Relaxed structures: bilayer Zr5P2Te4

The layers stand free in vacuum.

The bilayer (4 P, 8 Te and 10 Zr atoms), relaxed in r2SCAN+rVV10:
22
Lattice="3.8159 0 0 -1.908 3.3047 0 0 0 51.84" pbc="T T F"
Te 0 0 7.042
Zr 1.908 1.102 8.94
P 0 2.203 10.357
Zr 0 0 11.723
Te 1.908 1.102 13.752
Zr 0 0 15.657
Te 0 2.203 17.564
Zr 0 0 19.595
P 1.908 1.102 20.958
Zr 0 2.203 22.378
Te 0 0 24.271
Te 1.908 1.102 27.569
Zr 0 2.203 29.462
P 0 0 30.882
Zr 1.908 1.102 32.245
Te 0 2.203 34.276
Zr 1.908 1.102 36.183
Te 0 0 38.088
Zr 1.908 1.102 40.117
P 0 2.203 41.483
Zr 0 0 42.9
Te 1.908 1.102 44.798

One layer alone (2 P, 4 Te and 5 Zr atoms), relaxed in r2SCAN+rVV10:
11
Lattice="3.8159 0 0 -1.908 3.3047 0 0 0 51.84" pbc="T T F"
Te 1.908 1.102 27.567
Zr 0 2.203 29.464
P 0 0 30.882
Zr 1.908 1.102 32.246
Te 0 2.203 34.276
Zr 1.908 1.102 36.182
Te 0 0 38.089
Zr 1.908 1.102 40.118
P 0 2.203 41.482
Zr 0 0 42.9
Te 1.908 1.102 44.797
